Relaxed point defects in Be4MoN4 (P63mc)

Each is one defect in a periodic cell, named by the atoms that it adds and removes. Nearby atoms may have rearranged, and its site needn't be the most stable one. Unless it was free, the lattice is the bulk crystal's, which may come from another functional.

N in place of one Mo atom (Be72Mo17N73, charge -2, atomic moments summing to 0.8 μB), loosely relaxed in r2SCAN:
162
Lattice="8.5203 0 0 4.2602 7.3788 0 0 0 19.7518" pbc="T T T"
N 2.838 1.641 0.023
N 5.679 1.641 0.023
N 8.519 1.64 0.03
N 4.259 4.098 0.024
N 7.097 4.097 0.02
N 9.941 4.096 0.021
N 5.677 6.557 0.022
N 8.519 6.559 0.014
N 11.361 6.558 0.023
Mo 1.418 0.819 1.262
Mo 4.259 0.821 1.258
Mo 7.099 0.821 1.262
Mo 2.84 3.28 1.262
Mo 5.679 3.279 1.262
Mo 8.518 3.281 1.261
Mo 4.259 5.738 1.262
Mo 7.1 5.737 1.256
Mo 9.938 5.738 1.257
N 2.833 1.633 2.667
N 5.671 1.633 2.667
N 8.512 1.634 2.667
N 4.252 4.091 2.667
N 7.093 4.093 2.665
N 9.932 4.093 2.665
N 5.674 6.551 2.665
N 8.512 6.552 2.662
N 11.351 6.551 2.665
Be 0.007 0.007 3.433
Be 2.847 0.005 3.434
Be 5.687 0.005 3.434
Be 1.425 2.467 3.438
Be 4.267 2.465 3.44
Be 7.11 2.467 3.438
Be 2.847 4.923 3.436
Be 5.687 4.924 3.436
Be 8.527 4.925 3.435
N 0.002 0 5.061
N 2.843 0.002 5.066
N 5.682 0.002 5.066
N 1.423 2.463 5.068
N 4.262 2.459 5.074
N 7.102 2.463 5.068
N 2.843 4.92 5.066
N 5.682 4.92 5.066
N 8.523 4.924 5.066
Be 2.844 1.644 5.218
Be 5.688 1.644 5.217
Be 8.526 1.645 5.233
Be 4.266 4.103 5.231
Be 7.106 4.107 5.227
Be 9.946 4.107 5.228
Be 5.688 6.562 5.218
Be 8.526 6.565 5.216
Be 11.364 6.562 5.216
Be 4.263 7.362 6.74
Be 2.845 0 6.761
Be 5.681 0.002 6.761
Be 4.263 2.459 6.768
Be 7.105 2.473 6.759
Be 9.94 2.473 6.76
Be 2.842 4.922 6.759
Be 5.685 4.922 6.759
Be 8.522 4.928 6.76
N 2.838 1.64 7.431
N 5.698 1.64 7.432
N 8.528 1.647 7.398
N 4.268 4.103 7.415
N 7.106 4.113 7.412
N 9.949 4.113 7.412
N 5.684 6.566 7.409
N 8.528 6.569 7.422
N 11.372 6.566 7.411
Be 1.386 0.82 8.233
Be 7.144 0.822 8.233
Be 4.265 0.825 8.28
Be 2.836 3.282 8.278
Be 5.691 3.283 8.278
Be 8.524 3.319 8.303
Be 4.265 5.734 8.277
Be 7.104 5.749 8.288
Be 9.946 5.75 8.282
N 1.224 0.815 9.866
N 4.264 0.835 9.893
N 7.307 0.822 9.866
N 2.819 3.274 9.883
N 5.707 3.272 9.884
N 8.522 3.424 9.897
N 4.263 5.725 9.892
N 7.09 5.788 9.903
N 9.957 5.793 9.894
N 8.525 0.995 10.552
Mo 2.81 1.655 11.136
Mo 5.713 1.656 11.14
Mo 4.262 4.095 11.11
Mo 7.131 4.105 11.114
Mo 9.911 4.109 11.116
Mo 8.526 6.59 11.133
Mo 5.665 6.569 11.158
Mo 11.377 6.575 11.158
N 4.267 0.836 12.529
N 2.859 3.295 12.513
N 5.677 3.299 12.512
N 4.27 5.738 12.516
N 7.108 5.761 12.519
N 9.942 5.764 12.531
N 8.522 3.374 12.606
N 1.512 0.765 12.65
N 7.017 0.768 12.658
Be 8.523 0.15 13.213
Be 7.214 2.404 13.176
Be 9.821 2.401 13.181
Be 2.843 0.008 13.318
Be 5.677 0.006 13.314
Be 4.255 2.44 13.276
Be 5.71 4.915 13.273
Be 8.518 4.908 13.303
Be 11.321 4.913 13.273
Be 7.084 0.814 14.844
N 8.521 0.009 14.899
Be 1.432 0.813 14.856
N 4.261 2.462 14.92
N 7.106 2.46 14.89
N 9.935 2.459 14.892
Be 8.517 3.288 14.877
N 5.682 4.921 14.914
N 11.359 4.921 14.915
Be 4.257 5.754 14.937
Be 2.824 3.269 14.957
Be 5.691 3.269 14.953
N 8.52 4.932 14.953
N 7.114 7.375 14.965
N 9.93 7.375 14.964
Be 4.259 0.815 15.089
Be 7.102 5.741 15.081
Be 9.932 5.742 15.073
Be 2.81 0.018 16.622
Be 5.712 0.017 16.621
Be 8.518 0.03 16.579
Be 7.123 2.441 16.578
Be 9.916 2.443 16.579
Be 4.26 2.481 16.608
Be 2.857 4.912 16.605
Be 5.661 4.911 16.605
Be 8.521 4.887 16.618
N 4.257 0.827 17.317
N 2.837 3.278 17.323
N 5.677 3.278 17.324
N 8.517 3.27 17.344
N 4.257 5.736 17.326
N 7.09 5.732 17.314
N 9.944 5.732 17.317
N 1.411 0.821 17.351
N 7.103 0.821 17.353
Be 2.827 1.649 18.116
Be 5.687 1.649 18.116
Be 8.517 1.636 18.127
Be 4.256 4.099 18.122
Be 7.091 4.082 18.111
Be 9.943 4.083 18.113
Be 5.661 6.56 18.114
Be 8.518 6.556 18.102
Be 11.373 6.559 18.116

Be in place of one N atom (Be73Mo18N71, charge +1), loosely relaxed in r2SCAN:
162
Lattice="8.5203 0 0 4.2602 7.3788 0 0 0 19.7518" pbc="T T T"
N 4.286 4.112 0.015
N 7.124 4.066 0.014
N 5.667 6.596 0.016
N 8.519 6.554 0.016
Mo 1.434 0.886 1.209
Mo 8.58 3.259 1.209
Mo 7.109 5.742 1.241
Mo 4.258 0.815 1.257
Mo 2.862 3.293 1.255
Mo 5.703 3.269 1.252
Mo 9.936 5.734 1.262
Mo 4.264 5.764 1.25
Mo 7.066 0.802 1.415
N 2.823 1.636 2.644
N 4.267 4.1 2.636
N 9.929 4.081 2.642
N 8.503 6.546 2.64
N 8.529 1.642 2.655
N 5.629 1.658 2.701
N 7.08 4.098 2.658
N 5.671 6.536 2.658
N 11.355 6.501 2.7
Be 2.817 0.002 3.43
Be 1.42 2.46 3.436
Be 4.272 2.477 3.445
Be 7.125 2.51 3.444
Be 2.86 4.922 3.445
Be 5.692 4.927 3.442
Be 8.509 4.901 3.43
Be 4.316 7.376 3.444
Be 9.924 7.371 3.449
N 0.007 0.003 5.066
N 2.843 0.003 5.061
N 5.681 0 5.066
N 1.424 2.462 5.065
N 4.261 2.465 5.07
N 7.106 2.464 5.066
N 2.845 4.917 5.07
N 5.683 4.921 5.074
N 8.524 4.92 5.06
Be 2.847 1.646 5.205
Be 5.687 1.647 5.168
Be 8.529 1.645 5.207
Be 4.268 4.105 5.227
Be 7.105 4.107 5.227
Be 9.949 4.104 5.207
Be 5.689 6.56 5.226
Be 8.524 6.562 5.209
Be 11.369 6.562 5.168
Be 5.692 0.007 6.749
Be 2.849 0.008 6.75
Be 8.519 0.003 6.752
Be 1.428 2.464 6.75
Be 4.271 2.458 6.752
Be 7.102 2.457 6.752
Be 5.685 4.922 6.757
Be 8.531 4.923 6.751
Be 11.364 4.929 6.752
N 2.851 1.647 7.433
N 5.692 1.647 7.444
N 8.531 1.647 7.432
N 4.271 4.107 7.433
N 7.112 4.107 7.429
N 9.951 4.108 7.433
N 5.691 6.568 7.429
N 8.531 6.567 7.43
N 11.371 6.568 7.444
Be 1.43 0.827 8.247
Be 4.274 0.827 8.25
Be 2.852 3.287 8.248
Be 5.69 3.282 8.25
Be 8.53 3.285 8.246
Be 4.267 5.747 8.25
Be 7.113 5.747 8.245
Be 9.953 5.749 8.249
Be 7.109 0.825 8.253
N 1.435 0.829 9.89
N 4.275 0.827 9.891
N 7.114 0.83 9.895
N 2.854 3.289 9.892
N 5.696 3.286 9.891
N 8.534 3.285 9.889
N 4.272 5.746 9.891
N 7.114 5.748 9.887
N 9.957 5.748 9.891
Mo 2.856 1.648 11.126
Mo 5.695 1.647 11.129
Mo 8.535 1.645 11.127
Mo 4.278 4.107 11.126
Mo 7.118 4.11 11.123
Mo 9.95 4.108 11.126
Mo 5.693 6.567 11.122
Mo 8.536 6.564 11.123
Mo 11.377 6.571 11.128
N 1.441 0.829 12.532
N 4.282 0.828 12.532
N 2.861 3.294 12.54
N 5.706 3.296 12.532
N 8.537 3.296 12.532
N 4.285 5.756 12.532
N 7.122 5.754 12.531
N 9.958 5.757 12.532
N 7.122 0.835 12.557
Be 2.852 -0.001 13.296
Be 4.288 2.45 13.267
Be 7.11 2.485 13.287
Be 9.928 2.451 13.268
Be 5.696 4.927 13.292
Be 8.527 4.927 13.296
Be 11.367 4.945 13.267
Be 4.289 7.372 13.287
Be 9.931 7.372 13.293
N 0.01 0.01 14.941
N 2.856 0.009 14.937
N 5.705 0.014 14.948
Be 7.116 0.828 14.903
N 1.434 2.467 14.902
N 4.272 2.47 14.9
N 7.114 2.463 14.941
Be 2.849 3.283 14.881
N 2.855 4.924 14.9
N 5.695 4.927 14.932
N 8.537 4.927 14.937
Be 1.43 0.824 15.037
Be 5.692 3.284 15.029
Be 8.53 3.284 15.036
Be 4.272 5.745 15.029
Be 4.275 0.826 15.057
Be 7.112 5.745 15.067
Be 9.954 5.747 15.055
Be 4.215 2.51 16.55
Be 2.861 4.854 16.55
Be 0.006 0.011 16.638
Be 2.853 0.019 16.62
Be 5.713 0.018 16.644
Be 1.481 2.494 16.56
Be 7.114 2.459 16.637
Be 5.684 4.921 16.616
Be 8.545 4.92 16.62
N 1.437 0.844 17.306
N 4.267 0.845 17.294
N 2.851 3.284 17.305
N 5.67 3.291 17.302
N 8.551 3.28 17.306
N 4.266 5.722 17.303
N 7.112 5.744 17.307
N 9.968 5.73 17.296
N 7.16 0.854 17.419
Be 2.844 1.667 18.125
Be 8.711 1.748 18.093
Be 5.436 1.81 18.114
Be 4.273 4.105 18.139
Be 7.111 4.122 18.142
Be 9.967 4.086 18.125
Be 11.387 6.258 18.117
Be 5.706 6.555 18.144
Be 8.514 6.553 18.141
Be 6.968 0.743 19.014
N 5.718 1.6 19.737
N 2.852 1.668 19.746
N 9.972 4.093 19.746
N 11.347 6.611 19.74

Be in place of one N atom (Be73Mo18N71, charge +3), loosely relaxed in r2SCAN:
162
Lattice="8.5203 0 0 4.2602 7.3788 0 0 0 19.7518" pbc="T T T"
N 2.84 1.638 -0.001
N 5.681 1.638 -0.001
N 8.52 1.639 0.001
N 7.102 4.098 -0.001
N 9.939 4.098 -0.001
N 5.681 6.561 -0.001
N 8.521 6.558 0.002
N 11.36 6.56 -0.001
Mo 1.419 0.821 1.234
Mo 4.261 0.821 1.234
Mo 7.102 0.819 1.235
Mo 2.84 3.279 1.23
Mo 5.681 3.279 1.23
Mo 8.521 3.277 1.233
Mo 4.261 5.739 1.23
Mo 7.1 5.738 1.233
Mo 9.943 5.737 1.233
N 2.83 1.641 2.649
N 5.679 1.641 2.649
N 4.254 4.094 2.641
N 7.091 4.087 2.649
N 9.938 4.086 2.649
N 5.667 6.554 2.648
N 11.363 6.553 2.648
N 8.514 1.634 2.668
N 8.515 6.553 2.653
Be 0.006 0.002 3.388
Be 2.826 0.014 3.355
Be 5.707 0.015 3.356
Be 1.427 2.465 3.387
Be 4.267 2.474 3.382
Be 7.105 2.465 3.387
Be 2.855 4.92 3.382
Be 5.678 4.92 3.382
Be 8.526 4.902 3.355
Be 8.526 6.563 4.926
N 2.846 -0.001 4.995
N 5.68 0 4.996
N 4.263 2.461 5.032
N 2.842 4.921 5.033
N 5.683 4.921 5.032
N 8.523 4.925 4.995
N 0.003 0.005 5.067
Be 2.851 1.637 5.073
Be 5.681 1.637 5.075
Be 8.526 1.643 5.067
N 1.419 2.459 5.066
N 7.106 2.46 5.066
Be 4.267 4.104 5.111
Be 7.109 4.111 5.073
Be 9.943 4.111 5.074
Be 5.694 6.562 5.077
Be 11.358 6.562 5.078
Be 8.521 4.996 6.638
Be 7.166 7.341 6.638
Be 9.883 7.346 6.64
Be 1.538 2.528 6.724
Be 4.265 2.462 6.708
Be 6.986 2.532 6.721
Be 2.843 4.923 6.708
Be 5.694 4.927 6.71
Be 4.266 7.244 6.722
N 2.853 1.63 7.432
N 5.682 1.632 7.43
N 4.267 4.104 7.436
N 7.115 4.119 7.427
N 9.938 4.117 7.431
N 5.703 6.563 7.426
N 8.527 6.563 7.429
N 11.353 6.565 7.428
Be 4.266 0.816 8.243
Be 7.112 5.747 8.243
Be 9.94 5.747 8.243
Be 1.73 0.648 8.253
Be 6.811 0.654 8.252
Be 2.882 3.305 8.273
Be 5.651 3.309 8.272
Be 8.526 3.638 8.253
Be 4.27 5.699 8.271
Be 8.532 1.647 9.023
N 1.359 0.855 9.844
N 7.171 0.859 9.847
N 8.52 3.209 9.843
N 4.265 0.826 9.885
N 2.851 3.286 9.896
N 5.682 3.284 9.894
N 4.262 5.734 9.894
N 7.106 5.743 9.884
N 9.949 5.74 9.885
Mo 2.844 1.651 11.117
Mo 5.681 1.652 11.12
Mo 4.269 4.101 11.13
Mo 7.098 4.102 11.118
Mo 9.947 4.097 11.118
Mo 5.673 6.553 11.118
Mo 8.527 6.563 11.119
Mo 11.371 6.559 11.119
Mo 8.527 1.644 11.23
N 1.442 0.822 12.521
N 4.27 0.829 12.495
N 7.1 0.821 12.523
N 2.843 3.282 12.504
N 5.697 3.283 12.505
N 8.531 3.297 12.521
N 7.108 5.745 12.497
N 9.953 5.745 12.495
N 4.269 5.753 12.505
Be 4.251 2.444 13.332
Be 1.437 2.465 13.346
Be 7.068 2.462 13.347
Be 5.679 4.915 13.334
Be 8.511 4.911 13.329
Be 11.345 4.913 13.332
Be 4.249 7.345 13.346
Be 7.09 7.369 13.329
Be 9.935 7.372 13.328
N 1.419 2.457 14.944
N 4.257 2.455 14.937
N 7.096 2.457 14.944
N 5.678 4.916 14.938
N 8.517 4.917 14.936
N 11.357 4.916 14.937
N 4.257 7.374 14.944
N 7.098 7.375 14.936
N 9.937 7.375 14.936
Be 1.414 0.813 15.114
Be 4.254 0.812 15.115
Be 7.093 0.813 15.116
Be 2.836 3.274 15.129
Be 5.672 3.274 15.129
Be 8.514 3.273 15.114
Be 4.254 5.73 15.129
Be 7.095 5.733 15.117
Be 9.933 5.733 15.115
Be 4.257 2.453 16.627
Be 7.098 2.455 16.629
Be 9.936 2.455 16.629
Be 5.68 4.917 16.628
Be 8.517 4.916 16.625
Be 11.354 4.917 16.627
Be 7.098 7.375 16.625
Be 9.936 7.375 16.625
Be 12.778 7.377 16.629
N 1.413 0.812 17.291
N 4.253 0.812 17.289
N 7.093 0.812 17.291
N 2.833 3.272 17.286
N 5.673 3.272 17.286
N 8.513 3.273 17.291
N 4.253 5.732 17.286
N 7.094 5.732 17.288
N 9.933 5.732 17.289
Be 2.835 1.633 18.114
Be 5.676 1.633 18.114
Be 8.516 1.635 18.116
Be 4.255 4.095 18.111
Be 7.098 4.096 18.114
Be 9.934 4.095 18.114
Be 5.678 6.556 18.114
Be 8.516 6.554 18.116
Be 11.354 6.556 18.114
N 4.26 4.098 19.748

Be in place of one N atom (Be73Mo18N71, charge -1), loosely relaxed in r2SCAN:
162
Lattice="8.5203 0 0 4.2602 7.3788 0 0 0 19.7518" pbc="T T T"
N 2.888 1.628 -0.001
N 4.299 4.075 0
N 5.721 6.515 0.002
N 8.556 6.542 -0.002
Mo 4.328 0.81 1.22
Mo 7.187 0.766 1.184
Mo 2.891 3.256 1.24
Mo 5.719 3.268 1.248
Mo 8.613 3.25 1.198
Mo 4.31 5.709 1.241
Mo 7.15 5.7 1.222
Mo 9.993 5.719 1.241
Mo 1.524 0.76 1.29
N 8.576 1.601 2.61
N 4.302 4.067 2.648
N 7.132 4.069 2.648
N 8.562 6.535 2.623
N 2.943 1.63 2.681
N 5.719 1.628 2.651
N 10.005 4.085 2.666
N 5.731 6.467 2.677
N 11.408 6.504 2.664
Be 5.754 0.003 3.383
Be 4.315 2.445 3.42
Be 7.163 2.432 3.38
Be 1.477 2.451 3.394
Be 2.891 4.9 3.415
Be 5.732 4.894 3.411
Be 8.571 4.879 3.386
Be 4.302 7.354 3.391
Be 7.16 7.368 3.394
N 1.457 2.444 5.038
N 7.142 2.443 5.035
N 8.556 4.905 5.036
N 4.298 7.363 5.037
N 7.139 7.363 5.039
N 9.978 7.366 5.035
Be 2.884 1.629 5.143
N 4.3 2.448 5.061
Be 7.14 4.085 5.142
N 2.878 4.903 5.057
N 5.717 4.899 5.056
Be 5.722 6.542 5.126
Be 8.562 6.547 5.139
Be 11.399 6.546 5.146
Be 5.722 1.631 5.152
Be 8.562 1.626 5.157
Be 4.3 4.088 5.186
Be 9.98 4.089 5.152
Be 1.45 2.449 6.731
Be 4.289 2.445 6.738
Be 7.13 2.451 6.729
Be 2.864 4.913 6.737
Be 5.714 4.914 6.735
Be 8.545 4.911 6.728
Be 4.292 7.366 6.729
Be 7.125 7.368 6.728
Be 9.968 7.371 6.727
N 2.866 1.635 7.429
N 5.71 1.635 7.426
N 8.549 1.635 7.42
N 4.288 4.096 7.427
N 7.13 4.095 7.429
N 9.966 4.095 7.425
N 5.708 6.556 7.432
N 8.547 6.555 7.425
N 11.387 6.557 7.426
Be 1.439 0.817 8.244
Be 4.276 0.816 8.242
Be 7.117 0.818 8.239
Be 2.857 3.278 8.242
Be 5.7 3.279 8.241
Be 8.538 3.281 8.241
Be 4.28 5.739 8.242
Be 7.117 5.74 8.243
Be 9.955 5.74 8.24
N 1.401 0.834 9.888
N 4.241 0.834 9.884
N 7.081 0.835 9.883
N 2.821 3.292 9.884
N 5.662 3.294 9.882
N 8.502 3.291 9.883
N 4.244 5.752 9.883
N 7.078 5.753 9.884
N 9.922 5.754 9.881
Mo 2.82 1.656 11.126
Mo 5.661 1.66 11.122
Mo 8.499 1.655 11.125
Mo 4.24 4.115 11.12
Mo 7.082 4.115 11.122
Mo 9.919 4.118 11.119
Mo 5.658 6.577 11.127
Mo 8.497 6.573 11.12
Mo 11.344 6.575 11.118
N 1.396 0.846 12.541
N 4.234 0.845 12.521
N 7.078 0.842 12.518
N 2.816 3.304 12.523
N 5.658 3.303 12.521
N 8.5 3.303 12.518
N 4.236 5.764 12.524
N 7.076 5.765 12.522
N 9.923 5.76 12.519
Be 2.799 0.009 13.299
Be 5.636 0.027 13.285
Be 8.439 0.006 13.321
Be 4.213 2.486 13.31
Be 7.055 2.466 13.323
Be 9.885 2.503 13.318
Be 5.621 4.928 13.312
Be 8.462 4.926 13.285
Be 11.338 4.921 13.308
N 2.766 0.035 14.941
N 5.608 0.012 14.898
Be 1.349 0.849 14.945
N 4.202 2.482 14.931
N 7.05 2.48 14.941
N 5.625 4.946 14.932
N 11.31 4.94 14.934
N 8.466 4.958 14.9
N 8.466 0.039 14.958
N 9.873 2.477 14.959
Be 9.889 5.754 14.986
Be 4.193 0.84 15.07
Be 2.765 3.29 15.147
Be 5.635 3.293 15.134
Be 8.453 3.313 15.134
Be 7.038 5.768 15.076
Be 7.022 0.837 15.16
Be 4.202 5.781 15.155
Be 2.762 0.037 16.647
Be 4.189 2.491 16.598
Be 11.293 4.946 16.62
Be 5.607 4.953 16.596
Be 8.5 4.98 16.574
Be 9.864 7.348 16.569
Be 8.459 0.142 16.703
Be 7.11 2.444 16.659
Be 9.786 2.434 16.703
N 6.944 0.799 17.199
N 8.441 3.397 17.227
N 4.18 0.829 17.27
N 2.784 3.291 17.275
N 5.616 3.302 17.254
N 4.208 5.757 17.27
N 7.04 5.783 17.265
N 9.879 5.757 17.291
N 1.338 0.854 17.494
Be 5.559 1.568 18.004
Be 7.086 4.229 18.003
Be 2.823 1.673 18.129
Be 4.224 4.109 18.124
Be 9.88 4.12 18.104
Be 5.634 6.539 18.13
Be 8.493 6.565 18.123
Be 11.305 6.581 18.094
Be 9.066 1.318 19.085
Be 7.207 2.416 19.207
N 5.772 1.653 19.656
N 7.13 4.024 19.659
N 10 4.077 19.727
N 11.413 6.516 19.718

Be in place of one N atom (Be73Mo18N71, charge -3), loosely relaxed in r2SCAN:
162
Lattice="8.5203 0 0 4.2602 7.3788 0 0 0 19.7518" pbc="T T T"
N 2.84 1.639 0.016
N 5.678 1.64 0.013
N 4.258 4.097 0.015
N 7.096 4.106 0.019
N 9.94 4.099 0.018
N 5.684 6.551 0.018
N 8.522 6.561 0.033
N 11.358 6.555 0.013
Mo 1.442 0.806 1.302
Mo 4.262 0.836 1.273
Mo 7.09 0.815 1.299
Mo 2.839 3.279 1.264
Mo 5.686 3.278 1.262
Mo 8.517 3.308 1.306
Mo 4.26 5.745 1.262
Mo 7.098 5.739 1.276
Mo 9.953 5.735 1.274
N 8.517 1.635 2.715
N 2.868 1.656 2.725
N 5.644 1.658 2.726
N 4.254 4.093 2.675
N 7.056 4.11 2.722
N 9.971 4.111 2.725
N 5.669 6.513 2.722
N 11.361 6.515 2.725
N 8.518 6.556 2.684
Be 2.839 0.012 3.403
Be 5.694 0.009 3.404
Be 1.435 2.468 3.41
Be 4.263 2.477 3.428
Be 7.095 2.467 3.409
Be 2.856 4.913 3.426
Be 5.673 4.915 3.422
Be 8.529 4.913 3.403
Be 4.264 7.371 3.409
Be 2.846 1.643 5.128
Be 5.68 1.643 5.126
Be 8.523 1.641 5.103
N 1.42 2.458 5.063
N 4.26 2.463 5.081
N 7.099 2.459 5.063
Be 7.1 4.102 5.126
Be 9.946 4.102 5.128
N 2.844 4.915 5.081
N 5.676 4.916 5.079
N 8.52 4.918 5.059
Be 5.683 6.556 5.124
Be 8.524 6.56 5.129
Be 11.364 6.556 5.124
N 4.26 7.376 5.063
N 7.1 7.377 5.059
N 9.94 7.377 5.06
Be 4.264 4.101 5.203
Be 5.682 -0.001 6.738
Be 8.52 0.002 6.737
Be 4.26 2.447 6.747
Be 7.104 2.455 6.738
Be 9.935 2.455 6.738
Be 5.689 4.923 6.747
Be 8.52 4.916 6.738
Be 11.351 4.923 6.747
Be 7.098 7.377 6.738
N 2.842 1.638 7.446
N 5.684 1.638 7.447
N 8.523 1.64 7.447
N 4.263 4.1 7.44
N 7.105 4.1 7.447
N 9.94 4.1 7.446
N 5.684 6.561 7.447
N 8.523 6.56 7.442
N 11.362 6.562 7.448
Be 1.422 0.818 8.246
Be 4.262 0.814 8.25
Be 7.102 0.819 8.247
Be 2.838 3.277 8.246
Be 5.685 3.277 8.247
Be 8.522 3.28 8.246
Be 4.261 5.742 8.247
Be 9.938 5.741 8.25
Be 7.105 5.741 8.25
N 1.418 0.811 9.88
N 4.256 0.814 9.885
N 7.101 0.816 9.882
N 2.836 3.273 9.881
N 5.676 3.272 9.883
N 8.516 3.276 9.88
N 4.256 5.733 9.883
N 7.1 5.735 9.886
N 9.936 5.733 9.885
Mo 2.84 1.641 11.117
Mo 5.686 1.636 11.119
Mo 8.529 1.643 11.112
Mo 4.264 4.102 11.118
Mo 7.102 4.1 11.118
Mo 9.944 4.097 11.118
Mo 5.683 6.557 11.118
Mo 8.527 6.561 11.126
Mo 11.361 6.561 11.12
N 1.44 0.839 12.53
N 4.284 0.835 12.542
N 7.124 0.84 12.528
N 2.861 3.299 12.544
N 5.702 3.295 12.541
N 8.54 3.296 12.532
N 4.279 5.762 12.543
N 7.12 5.759 12.545
N 9.96 5.763 12.545
Be 2.818 0.001 13.291
Be 5.681 -0.001 13.292
Be 8.512 0.012 13.289
Be 4.249 2.444 13.275
Be 7.108 2.444 13.288
Be 9.914 2.443 13.289
Be 5.682 4.919 13.272
Be 8.511 4.898 13.291
Be 11.342 4.916 13.275
N 1.429 2.466 14.911
N 4.26 2.461 14.917
N 7.091 2.466 14.911
N 2.84 4.92 14.917
N 5.681 4.92 14.915
N 8.521 4.927 14.918
N 4.261 7.369 14.911
N 7.107 7.377 14.918
N 9.936 7.377 14.92
Be 4.258 0.815 15.035
Be 2.844 3.282 14.988
Be 5.67 3.282 14.986
Be 4.257 5.729 14.986
Be 7.1 5.739 15.038
Be 9.935 5.74 15.034
Be 1.422 0.815 15.147
Be 7.093 0.815 15.149
Be 8.517 3.283 15.146
Be 1.491 2.503 16.574
Be 4.259 2.461 16.619
Be 7.023 2.509 16.573
Be 2.84 4.918 16.618
Be 5.678 4.918 16.616
Be 8.519 4.939 16.611
Be 4.263 7.286 16.572
Be 7.117 7.369 16.612
Be 9.922 7.368 16.612
N 1.418 0.809 17.164
N 7.089 0.811 17.169
N 8.512 3.281 17.164
N 4.254 0.816 17.296
N 2.838 3.277 17.304
N 5.669 3.277 17.302
N 4.254 5.728 17.302
N 7.093 5.733 17.291
N 9.935 5.733 17.296
Be 8.513 1.632 17.747
Be 2.84 1.647 18.156
Be 5.675 1.646 18.153
Be 4.257 4.097 18.15
Be 7.086 4.096 18.156
Be 9.947 4.095 18.157
Be 5.67 6.548 18.155
Be 8.519 6.558 18.165
Be 11.364 6.55 18.153
Be 8.531 1.65 19.648
